Relaxed surfaces of Tl2ZnCl4 (Pnma)

Miller indices refer to the conventional cell with roughly a = 9.0 Å, b = 7.0 Å, c = 12.4 Å. A slab's termination, or an adsorbate's site, needn't be the most stable one. Unless it was free, the lattice is the bulk crystal's, which may come from another functional.

A (001) slab (16 Cl, 8 Tl and 4 Zn atoms), relaxed in r2SCAN+rVV10:
28
Lattice="7.0041 0 0 0 9.0338 0 0 0 24.9107" pbc="T T F"
Tl 1.751 4.227 7.223
Cl 0.074 1.655 7.472
Cl 3.428 1.655 7.472
Cl 1.751 7.357 8.133
Cl 5.253 4.821 8.3
Zn 5.253 2.578 8.399
Tl 5.253 8.032 8.662
Tl 1.751 1.042 10.099
Zn 1.751 6.492 10.21
Cl 1.751 4.239 10.269
Cl 5.253 1.673 10.508
Cl 3.537 7.388 11.269
Cl 6.969 7.388 11.269
Tl 5.253 4.693 11.554
Tl 5.253 0.176 13.356
Cl 3.537 2.871 13.642
Cl 6.969 2.871 13.642
Cl 5.253 6.19 14.402
Cl 1.751 8.756 14.642
Zn 1.751 1.975 14.701
Tl 1.751 5.559 14.812
Tl 5.253 3.515 16.249
Zn 5.253 7.094 16.512
Cl 5.253 0.304 16.611
Cl 1.751 2.84 16.778
Cl 0.074 6.172 17.438
Cl 3.428 6.172 17.438
Tl 1.751 8.743 17.687

A (101) slab (32 Cl, 16 Tl and 8 Zn atoms), relaxed in r2SCAN+rVV10 with the first 24 atoms held:
56
Lattice="7.0041 0 0 0 15.3198 0 0 0 28.6585" pbc="T T F"
Zn 1.751 6.931 11.722
Tl 1.751 3.143 11.809
Cl 3.563 8.253 11.927
Cl 6.943 8.253 11.927
Tl 5.253 11.018 12.104
Cl 1.751 15.272 12.312
Zn 1.751 13.058 12.841
Tl 5.253 0.031 12.97
Cl 1.751 5.753 13.669
Tl 5.253 6.356 13.945
Cl 3.563 12.851 14.162
Cl 6.943 12.851 14.162
Cl 0.061 2.469 14.496
Cl 3.441 2.469 14.496
Tl 1.751 8.964 14.714
Cl 5.253 9.567 14.989
Tl 1.751 15.289 15.689
Zn 5.253 2.261 15.818
Cl 5.253 0.048 16.346
Tl 1.751 4.302 16.555
Cl 0.061 7.067 16.731
Cl 3.441 7.067 16.731
Tl 5.253 12.177 16.85
Zn 5.253 8.389 16.937
Cl 0.1 12.609 7.263
Cl 3.402 12.609 7.263
Tl 1.751 3.594 7.645
Cl 5.253 4.488 7.615
Tl 1.751 10.363 8.319
Zn 5.253 12.297 8.473
Cl 5.253 10.09 9.078
Tl 1.751 14.361 9.256
Cl 0.064 1.867 9.433
Cl 3.438 1.867 9.433
Zn 5.253 3.206 9.455
Tl 5.253 6.973 9.598
Cl 1.751 5.819 9.765
Cl 5.253 13.63 10.323
Cl 1.751 11.654 11.097
Cl 5.253 4.414 11.393
Cl 1.751 10.906 17.265
Cl 5.253 3.666 17.562
Cl 1.751 1.689 18.336
Cl 5.253 9.501 18.893
Tl 1.751 8.347 19.06
Zn 1.751 12.114 19.203
Cl 3.566 13.453 19.225
Cl 6.94 13.453 19.225
Tl 5.253 0.959 19.402
Cl 1.751 5.229 19.581
Zn 1.751 3.023 20.185
Tl 5.253 4.957 20.339
Cl 1.751 10.832 21.044
Tl 5.253 11.726 21.014
Cl 3.602 2.711 21.395
Cl 6.904 2.711 21.395

A (102) slab (48 Cl, 24 Tl and 12 Zn atoms), relaxed in r2SCAN+rVV10 with the first 55 atoms held:
84
Lattice="7.0041 0 0 0 21.8981 0 0 0 33.0022" pbc="T T F"
Cl 5.253 18.993 11.614
Cl 5.253 15.162 11.71
Tl 1.751 8.58 12.304
Cl 1.751 5.205 12.389
Tl 5.253 5.864 12.448
Cl 5.253 9.24 12.363
Cl 1.751 21.181 13.043
Cl 1.751 17.35 13.138
Tl 5.253 12.321 13.247
Tl 5.253 21.474 13.636
Cl 1.751 11.362 13.887
Cl 0.061 2.383 14.263
Cl 3.441 2.383 14.263
Tl 5.253 17.1 14.263
Zn 1.751 19.27 14.278
Zn 5.253 8.779 14.592
Cl 0.061 7.464 14.839
Cl 3.441 7.464 14.839
Cl 3.563 14.435 15.018
Cl 6.943 14.435 15.018
Zn 1.751 13.12 15.265
Zn 5.253 2.628 15.579
Tl 1.751 4.798 15.594
Cl 3.563 19.515 15.594
Cl 6.943 19.515 15.594
Cl 5.253 10.536 15.97
Tl 1.751 0.424 16.22
Tl 1.751 9.577 16.609
Cl 5.253 4.548 16.719
Cl 5.253 0.717 16.814
Tl 1.751 16.034 17.409
Cl 1.751 12.658 17.493
Cl 5.253 16.693 17.468
Tl 5.253 13.318 17.552
Cl 1.751 6.736 18.147
Cl 1.751 2.905 18.242
Tl 5.253 19.775 18.352
Tl 5.253 7.03 18.741
Cl 1.751 18.816 18.991
Tl 5.253 2.656 19.368
Zn 1.751 4.825 19.382
Cl 0.061 9.837 19.367
Cl 3.441 9.837 19.367
Zn 5.253 16.232 19.696
Cl 0.061 14.917 19.943
Cl 3.441 14.917 19.943
Cl 3.563 21.888 20.122
Cl 6.943 21.888 20.122
Zn 1.751 20.573 20.369
Cl 3.563 5.071 20.698
Cl 6.943 5.071 20.698
Zn 5.253 10.082 20.683
Tl 1.751 12.252 20.698
Cl 5.253 17.989 21.074
Tl 1.751 7.877 21.325
Cl 5.253 2.049 7.113
Tl 1.751 1.209 7.448
Tl 5.253 5.038 8.221
Cl 1.751 3.95 8.74
Cl 0.105 16.939 9.174
Cl 3.397 16.939 9.174
Zn 5.253 1.399 9.258
Cl 0.063 0.14 9.702
Cl 3.439 0.14 9.702
Cl 3.575 6.993 9.938
Cl 6.931 6.993 9.938
Zn 1.751 5.709 10.162
Zn 5.253 17.055 10.413
Tl 1.751 19.292 10.452
Cl 5.253 3.224 10.644
Tl 1.751 15.199 10.929
Tl 1.751 2.149 11.536
Tl 1.751 16.99 21.61
Cl 5.253 11.99 21.905
Cl 5.253 8.239 21.993
Tl 5.253 20.817 22.351
Cl 1.751 19.95 22.558
Cl 1.751 14.24 23.193
Cl 1.751 10.432 23.311
Tl 5.253 14.26 23.932
Tl 5.253 10.183 24.483
Zn 1.751 12.374 24.503
Cl 3.619 12.493 25.722
Cl 6.888 12.493 25.722

A (010) slab (32 Cl, 16 Tl and 8 Zn atoms), relaxed in r2SCAN+rVV10 with the first 24 atoms held:
56
Lattice="9.0338 0 0 0 12.3729 0 0 0 28.531" pbc="T T F"
Cl 1.657 1.151 12.514
Tl 4.699 2.162 12.514
Tl 0.182 4.024 12.514
Cl 6.174 5.036 12.514
Tl 3.437 7.013 12.514
Zn 7.053 7.135 12.514
Cl 0.247 7.279 12.514
Cl 4.764 11.28 12.514
Zn 2.536 11.424 12.514
Tl 7.954 11.546 12.514
Cl 7.443 1.895 14.204
Cl 2.927 4.291 14.204
Cl 6.107 8.082 14.327
Cl 1.59 10.477 14.327
Tl 1.08 0.827 16.017
Zn 6.498 0.949 16.017
Cl 4.269 1.093 16.017
Cl 8.786 5.094 16.017
Zn 1.981 5.238 16.017
Tl 5.597 5.36 16.017
Cl 2.86 7.337 16.017
Tl 8.851 8.349 16.017
Tl 4.334 10.211 16.017
Cl 7.376 11.222 16.017
Cl 7.403 2.169 7.299
Cl 2.886 4.017 7.299
Zn 6.639 0.898 8.946
Zn 2.122 5.288 8.946
Tl 1.171 1.961 9.013
Tl 5.688 4.225 9.013
Cl 2.869 7.393 9.097
Cl 7.386 11.167 9.097
Cl 4.398 1.079 9.308
Cl 8.915 5.108 9.308
Tl 8.95 8.303 9.352
Tl 4.433 10.256 9.352
Cl 6.136 8.025 10.646
Cl 1.619 10.534 10.646
Cl 7.487 1.917 10.847
Cl 2.971 4.269 10.847
Cl 6.063 8.104 17.684
Cl 1.546 10.456 17.684
Cl 7.415 1.838 17.885
Cl 2.898 4.348 17.885
Tl 4.601 2.117 19.179
Tl 0.084 4.07 19.179
Cl 0.118 7.265 19.223
Cl 4.635 11.294 19.223
Cl 1.648 1.206 19.434
Cl 6.164 4.98 19.434
Tl 3.346 8.147 19.518
Tl 7.863 10.412 19.518
Zn 6.912 7.084 19.585
Zn 2.395 11.475 19.585
Cl 6.147 8.356 21.232
Cl 1.631 10.204 21.232

A (011) slab (32 Cl, 16 Tl and 8 Zn atoms), relaxed in r2SCAN+rVV10 with the first 28 atoms held:
56
Lattice="9.0338 0 0 0 14.2178 0 0 0 25.6731" pbc="T T F"
Zn 2.536 0.037 10.845
Cl 7.443 3.344 10.776
Cl 8.786 7.02 10.774
Zn 1.981 7.146 10.845
Cl 6.107 10.453 10.776
Cl 4.764 14.129 10.774
Tl 7.954 0.143 10.906
Tl 5.597 7.252 10.906
Cl 1.657 1.864 11.88
Cl 2.86 8.973 11.88
Cl 2.927 5.429 11.956
Cl 1.59 12.538 11.956
Tl 4.699 2.744 12.378
Tl 8.851 9.853 12.378
Tl 0.182 4.365 13.295
Tl 4.334 11.474 13.295
Cl 7.443 1.68 13.717
Cl 6.107 8.789 13.717
Cl 6.174 5.245 13.794
Cl 7.376 12.354 13.794
Tl 3.437 6.966 14.768
Zn 7.053 7.072 14.828
Tl 1.08 14.074 14.768
Zn 6.498 14.181 14.828
Cl 4.269 0.088 14.899
Cl 2.927 3.765 14.897
Cl 0.247 7.197 14.899
Cl 1.59 10.873 14.897
Tl 4.55 0.439 7.517
Cl 7.624 4.866 7.471
Tl 9.001 7.548 7.517
Cl 5.926 11.975 7.471
Cl 7.373 1.303 7.953
Cl 6.178 8.412 7.953
Zn 6.56 3.308 8.659
Zn 6.991 10.417 8.659
Cl 1.649 0.14 8.774
Cl 2.868 7.248 8.774
Cl 4.331 3.289 8.933
Cl 0.186 10.398 8.933
Tl 1.076 3.28 9.052
Tl 3.441 10.389 9.052
Tl 5.593 3.829 16.621
Tl 7.958 10.938 16.621
Cl 8.848 3.82 16.74
Cl 4.703 10.929 16.74
Cl 6.166 6.969 16.899
Cl 7.384 14.078 16.899
Zn 2.043 3.801 17.014
Zn 2.474 10.91 17.014
Cl 2.856 5.806 17.72
Cl 1.661 12.915 17.72
Cl 3.108 2.242 18.202
Tl 0.033 6.67 18.156
Cl 1.409 9.351 18.202
Tl 4.484 13.779 18.156

A (013) slab (48 Cl, 24 Tl and 12 Zn atoms), relaxed in r2SCAN+rVV10 with the first 36 atoms held:
84
Lattice="9.0338 0 0 0 24.3844 0 0 0 25.2678" pbc="T T F"
Cl 7.443 9.962 10.744
Cl 6.107 22.154 10.744
Cl 7.376 3.943 10.754
Cl 6.174 16.135 10.754
Cl 1.59 2.109 10.969
Cl 1.657 8.128 10.96
Cl 2.927 14.301 10.969
Cl 2.86 20.32 10.96
Tl 4.699 8.641 11.832
Tl 8.851 20.834 11.832
Tl 1.08 4.946 12.458
Cl 7.443 7.05 12.459
Tl 3.437 17.138 12.458
Cl 6.107 19.242 12.459
Cl 4.764 0.954 12.581
Zn 6.498 5.008 12.563
Cl 8.786 13.147 12.581
Zn 7.053 17.2 12.563
Zn 2.536 1.028 12.705
Cl 4.269 5.081 12.687
Zn 1.981 13.22 12.705
Cl 0.247 17.273 12.687
Tl 7.954 1.089 12.81
Cl 2.927 11.178 12.809
Tl 5.597 13.282 12.81
Cl 1.59 23.37 12.809
Tl 0.182 9.586 13.436
Tl 4.334 21.778 13.436
Cl 7.443 3.926 14.298
Cl 6.174 10.1 14.308
Cl 6.107 16.119 14.298
Cl 7.376 22.292 14.308
Cl 1.657 2.093 14.514
Cl 2.927 8.266 14.523
Cl 2.86 14.285 14.514
Cl 1.59 20.458 14.523
Cl 7.543 9.861 7.277
Cl 6.008 22.053 7.277
Cl 1.795 8.298 7.436
Cl 2.722 20.49 7.436
Tl 8.761 2.135 8.524
Tl 4.79 14.327 8.524
Cl 6.034 0.979 8.898
Zn 6.616 11.06 8.893
Cl 7.517 13.171 8.898
Zn 6.934 23.252 8.893
Zn 2.574 7.053 9.098
Tl 7.977 7.346 9.129
Tl 1.143 10.693 9.091
Zn 1.943 19.245 9.098
Tl 5.574 19.539 9.129
Tl 3.374 22.886 9.091
Cl 1.539 5.029 9.231
Cl 4.409 11.344 9.212
Cl 2.978 17.221 9.231
Cl 0.108 23.536 9.212
Cl 4.788 6.691 9.282
Cl 8.762 18.884 9.282
Tl 4.299 3.557 9.926
Tl 0.218 15.749 9.926
Tl 4.735 2.479 15.341
Tl 8.816 14.671 15.341
Cl 7.495 1.007 16.037
Cl 0.272 11.536 15.985
Cl 6.056 13.199 16.037
Cl 4.245 23.728 15.985
Cl 8.926 6.884 16.055
Tl 3.46 10.881 16.139
Cl 4.625 19.076 16.055
Tl 1.057 23.073 16.139
Tl 5.66 7.534 16.176
Zn 7.091 11.175 16.17
Tl 7.891 19.726 16.176
Zn 6.46 23.367 16.17
Cl 3 5.056 16.37
Zn 2.099 7.168 16.375
Cl 1.517 17.249 16.37
Zn 2.417 19.36 16.375
Tl 0.273 3.9 16.744
Tl 4.244 16.093 16.744
Cl 6.311 9.93 17.832
Cl 7.239 22.122 17.832
Cl 3.026 8.367 17.991
Cl 1.491 20.559 17.991

A (111) slab (48 Cl, 24 Tl and 12 Zn atoms), relaxed in r2SCAN+rVV10 with the first 34 atoms held:
84
Lattice="11.431 0 0 4.2916 13.5546 0 0 0 29.4157" pbc="T T F"
Tl 4.072 2.18 11.86
Tl 9.078 3.623 11.903
Cl 12.282 3.238 12.11
Cl 7.732 12.577 12.253
Tl 0.22 0.081 12.503
Tl 10.936 12.192 12.46
Cl 3.023 6.407 12.86
Cl 6.642 5.465 13
Tl 8.081 8.367 13.178
Cl 6.593 1.625 13.753
Cl 11.302 9.26 13.801
Cl 10.244 5.877 13.902
Zn 4.784 5.981 14.165
Tl 3.075 9.362 14.226
Cl 10.212 2.148 14.548
Zn 7.369 12.619 14.476
Cl 13.34 12.354 14.574
Cl 2.383 1.201 14.842
Zn 8.354 0.935 14.94
Cl 5.511 11.407 14.868
Tl 12.648 4.193 15.19
Zn 10.938 7.574 15.25
Cl 5.479 7.677 15.514
Cl 4.421 4.295 15.615
Cl 9.13 11.93 15.663
Tl 7.642 5.188 16.237
Cl 9.08 8.09 16.416
Cl 12.699 7.148 16.556
Tl 15.503 13.474 16.912
Tl 4.787 1.363 16.956
Cl 7.991 0.978 17.163
Cl 3.44 10.316 17.305
Tl 6.644 9.931 17.512
Tl 11.651 11.375 17.556
Cl 7.646 1.141 7.085
Tl 10.62 0.923 7.719
Tl 4.427 2.303 7.823
Cl 10.955 7.843 7.905
Cl 7.111 8.577 8.108
Tl 12.154 10.542 8.51
Cl 4.122 11.556 8.655
Cl 10.678 3.729 8.885
Cl 2.976 8.099 8.975
Zn 9.074 8.146 9.054
Zn 7.326 1.286 9.291
Cl 1.917 1.111 9.443
Cl 3.025 4.473 9.416
Tl 7.163 11.407 9.38
Cl 5.473 0.007 9.698
Cl 6.513 3.342 9.846
Zn 1.178 3.27 9.867
Tl 5.533 6.541 10.13
Zn 3.764 9.862 10.101
Cl 9.085 0.591 10.507
Cl 9.731 9.917 10.465
Cl 8.787 6.545 10.64
Tl 11.987 7.3 11.032
Cl 13.374 10.44 11.358
Cl 5.513 9.508 11.488
Cl 10.21 4.046 17.928
Cl 2.349 3.114 18.058
Tl 3.735 6.255 18.383
Cl 6.936 7.009 18.776
Cl 6.637 12.964 18.909
Cl 5.992 3.638 18.951
Zn 11.958 3.692 19.314
Tl 10.19 7.013 19.285
Zn 14.544 10.284 19.548
Cl 9.209 10.212 19.57
Cl 10.249 13.548 19.717
Tl 8.559 2.148 20.035
Cl 12.697 9.082 20
Cl 13.805 12.444 19.973
Zn 8.397 12.269 20.125
Zn 6.648 5.409 20.362
Cl 12.747 5.456 20.441
Cl 5.044 9.825 20.531
Cl 11.601 1.998 20.761
Tl 3.568 3.013 20.906
Cl 8.612 4.978 21.308
Cl 4.767 5.712 21.51
Tl 11.296 11.252 21.592
Tl 5.102 12.631 21.697
Cl 8.077 12.413 22.331

A (210) slab (48 Cl, 24 Tl and 12 Zn atoms), relaxed in r2SCAN+rVV10 with the first 28 atoms held:
84
Lattice="12.3729 0 0 0 16.6685 0 0 0 26.9775" pbc="T T F"
Cl 5.036 5.964 12.035
Cl 1.151 14.299 12.035
Cl 1.895 3.857 12.186
Cl 4.291 12.191 12.186
Cl 5.094 1.606 12.332
Cl 1.093 9.94 12.332
Tl 8.349 1.57 12.386
Tl 10.211 9.905 12.386
Zn 7.135 5.488 12.773
Zn 11.424 13.823 12.773
Cl 8.082 7.524 12.961
Cl 10.477 15.858 12.961
Tl 0.827 0.886 13.447
Tl 5.36 9.221 13.447
Tl 11.546 5 13.53
Tl 7.013 13.334 13.53
Cl 1.895 6.696 14.017
Cl 4.291 15.031 14.017
Zn 5.238 0.398 14.205
Zn 0.949 8.732 14.205
Tl 4.024 4.316 14.591
Cl 7.279 4.281 14.646
Cl 11.28 12.615 14.646
Tl 2.162 12.65 14.591
Cl 10.477 2.03 14.792
Cl 8.082 10.364 14.792
Cl 11.222 8.256 14.943
Cl 7.337 16.59 14.943
Cl 9.542 6.893 7.803
Cl 9.017 15.227 7.803
Cl 0.936 8.071 8.119
Cl 5.25 16.405 8.119
Tl 10.229 4.065 8.732
Cl 1.038 4.287 8.692
Tl 8.33 12.399 8.732
Cl 5.148 12.621 8.692
Zn 11.209 7.895 8.919
Zn 7.35 16.23 8.919
Cl 7.936 1.732 9.237
Cl 10.623 10.067 9.237
Tl 4.82 2.4 9.399
Tl 1.366 10.734 9.399
Cl 2.034 0.837 9.995
Tl 7.244 7.55 9.958
Cl 4.153 9.172 9.995
Tl 11.316 15.885 9.958
Zn 1.037 2.82 10.357
Zn 5.149 11.154 10.357
Tl 2.08 6.661 10.699
Tl 4.107 14.995 10.699
Cl 8.215 4.576 11.019
Cl 11.329 6.867 10.981
Cl 10.344 12.91 11.019
Cl 7.23 15.201 10.981
Cl 11.292 2.274 11.1
Cl 7.267 10.609 11.1
Cl 1.081 3.612 15.878
Cl 5.106 11.946 15.878
Cl 4.158 1.311 15.959
Cl 5.143 7.353 15.996
Cl 2.029 9.645 15.959
Cl 1.044 15.688 15.996
Tl 8.266 7.56 16.279
Tl 10.293 15.894 16.279
Zn 11.335 3.066 16.62
Zn 7.224 11.401 16.62
Cl 10.339 5.049 16.983
Tl 1.057 6.67 17.02
Cl 8.22 13.383 16.983
Tl 5.129 15.004 17.02
Tl 7.552 3.487 17.579
Tl 11.007 11.821 17.579
Cl 4.436 4.154 17.74
Cl 1.75 12.488 17.74
Zn 5.022 6.325 18.059
Zn 1.164 14.659 18.059
Tl 2.144 1.821 18.246
Tl 4.043 10.155 18.246
Cl 11.335 1.6 18.285
Cl 7.225 9.934 18.285
Cl 7.123 6.15 18.859
Cl 11.436 14.484 18.859
Cl 3.356 7.327 19.175
Cl 2.831 15.662 19.175

A (112) slab (48 Cl, 24 Tl and 12 Zn atoms), relaxed in r2SCAN+rVV10 with the first 43 atoms held:
84
Lattice="11.431 0 0 -2.8478 16.6025 0 0 0 29.3753" pbc="T T F"
Cl 7.315 10.356 11.478
Cl 9.13 1.853 11.704
Zn 1.215 4.511 11.795
Cl 6.674 4.794 11.782
Cl 3.072 5.786 11.79
Cl 3.105 9.535 12.31
Tl 0.942 12.127 12.378
Zn 9.076 9.553 12.592
Cl 0.593 16.418 12.778
Tl 3.796 15.988 12.858
Tl 5.509 7.538 13.024
Cl 4.162 12.787 13.243
Tl 0.22 0.748 13.338
Tl 4.072 2.943 13.364
Cl 8.713 7.506 13.46
Tl 7.366 12.755 13.678
Tl 9.078 4.305 13.845
Cl 0.851 3.875 13.925
Zn 3.799 10.74 14.11
Tl 0.502 8.167 14.324
Cl -1.661 10.759 14.393
Cl -1.629 14.508 14.912
Cl 6.2 15.499 14.921
Zn 0.229 15.782 14.908
Cl 6.593 1.838 14.998
Cl 5.56 9.937 15.224
Cl 1.941 10.877 15.378
Cl 6.642 5.725 15.45
Cl 3.023 6.665 15.603
Cl 1.99 14.764 15.829
Zn 8.354 0.82 15.92
Cl 2.383 1.103 15.907
Cl 10.212 2.095 15.915
Cl 10.244 5.844 16.435
Tl 8.081 8.436 16.503
Zn 4.784 5.862 16.717
Cl 7.732 12.727 16.903
Tl -0.495 12.298 16.983
Tl 1.217 3.847 17.149
Cl -0.129 9.096 17.368
Tl 4.511 13.659 17.464
Tl 8.364 15.855 17.489
Cl 4.421 3.815 17.585
Cl 3.774 13.291 7.089
Cl -0.031 13.9 7.619
Cl 7.241 13.053 8.336
Zn 1.951 13.19 8.357
Cl 7.702 3.339 8.538
Tl 5.096 15.542 8.503
Tl 10.669 2.93 9.033
Tl -1.456 11.328 8.97
Cl 8.46 16.464 9.003
Cl 1.672 11.192 9.362
Tl 4.513 4.305 9.58
Tl 0.062 16.185 9.684
Zn 8.063 14.426 9.895
Cl 2.651 14.482 10.219
Tl 4.724 11.854 10.274
Cl 1.959 2.604 10.724
Zn 7.407 2.915 10.715
Cl 5.509 1.628 10.762
Cl -0.695 5.261 10.949
Cl -1.6 13.664 11.082
Cl -0.492 9.517 11.332
Cl 6.286 14.703 11.305
Tl 3.038 8.982 17.837
Tl 4.951 0.667 17.853
Cl 8.016 0.263 18.066
Tl 7.72 4.794 18.237
Zn -0.481 7.068 18.325
Cl 5.606 7.145 18.391
Cl 2.086 12.003 18.927
Cl 1.457 6.281 19.065
Zn 7.411 12.102 19.062
Cl 5.565 10.824 19.151
Cl -0.498 14.873 19.197
Cl 9.082 7.084 19.539
Cl 9.351 11.407 19.917
Zn 1.286 13.793 20.094
Cl 6.736 14.076 20.053
Cl 3.116 15.125 20.072
Tl 4.188 12.499 21.269
Tl -1.965 13.708 21.715
Cl 0.918 13.084 22.186

A (201) slab (48 Cl, 24 Tl and 12 Zn atoms), relaxed in r2SCAN+rVV10 with the first 53 atoms held:
84
Lattice="7.0041 0 0 0 26.3431 0 0 0 31.9188" pbc="T T F"
Tl 1.751 15.14 11.921
Cl 5.253 20.632 11.875
Zn 1.751 7.382 12.248
Cl 5.253 14.283 12.691
Cl 3.563 8.595 12.811
Cl 6.943 8.595 12.811
Cl 0.061 17.748 12.856
Cl 3.441 17.748 12.856
Cl 1.751 12.06 12.976
Zn 5.253 18.961 13.42
Cl 0.061 2.326 13.678
Cl 3.441 2.326 13.678
Tl 5.253 11.203 13.747
Cl 1.751 5.711 13.793
Tl 1.751 25.937 14.131
Tl 5.253 6.214 14.225
Cl 1.751 21.474 14.348
Tl 5.253 22.625 14.385
Cl 5.253 25.831 14.785
Zn 5.253 1.761 14.891
Zn 1.751 12.96 15.02
Cl 1.751 15.233 15.125
Tl 1.751 18.438 15.525
Cl 5.253 19.59 15.562
Tl 1.751 8.507 15.686
Tl 5.253 15.127 15.779
Cl 5.253 9.009 16.118
Tl 1.751 3.517 16.164
Cl 3.563 12.395 16.233
Cl 6.943 12.395 16.233
Zn 1.751 22.102 16.491
Cl 5.253 2.66 16.934
Cl 0.061 6.125 17.099
Cl 3.441 6.125 17.099
Cl 3.563 23.316 17.054
Cl 6.943 23.316 17.054
Cl 1.751 0.438 17.219
Zn 5.253 7.339 17.663
Cl 0.061 17.046 17.921
Cl 3.441 17.046 17.921
Cl 1.751 20.432 18.036
Tl 5.253 25.924 17.99
Tl 1.751 14.314 18.374
Tl 5.253 20.934 18.468
Cl 1.751 9.851 18.591
Tl 5.253 11.003 18.628
Cl 5.253 14.208 19.028
Zn 5.253 16.481 19.134
Zn 1.751 1.337 19.263
Cl 1.751 3.61 19.368
Tl 1.751 6.816 19.768
Cl 5.253 7.968 19.806
Tl 5.253 3.504 20.022
Tl 1.751 5.126 7.441
Cl 5.253 6.09 7.674
Cl 0.07 3.086 8.76
Cl 3.432 3.086 8.76
Zn 5.253 4.349 9.11
Cl 0.105 14.052 9.494
Cl 3.397 14.052 9.494
Tl 1.751 11.596 9.92
Cl 1.751 6.819 10.075
Tl 5.253 7.962 10.168
Cl 5.253 11.156 10.609
Zn 5.253 13.434 10.573
Tl 1.751 3.73 11.308
Cl 5.253 5.124 11.283
Tl 1.751 19.888 11.625
Cl 3.643 0.877 20.359
Cl 6.863 0.877 20.359
Tl 1.751 18.2 20.373
Zn 1.751 10.413 20.797
Cl 5.253 17.495 21.143
Cl 3.562 11.679 21.264
Cl 6.944 11.679 21.264
Cl 1.751 15.35 21.37
Cl 1.751 8.684 22.245
Tl 5.253 14.313 22.211
Tl 5.253 9.524 22.478
Zn 1.751 16.185 23.521
Cl 1.751 18.442 23.476
Tl 5.253 17.868 24.285
Cl 3.581 15.453 24.586
Cl 6.925 15.453 24.586
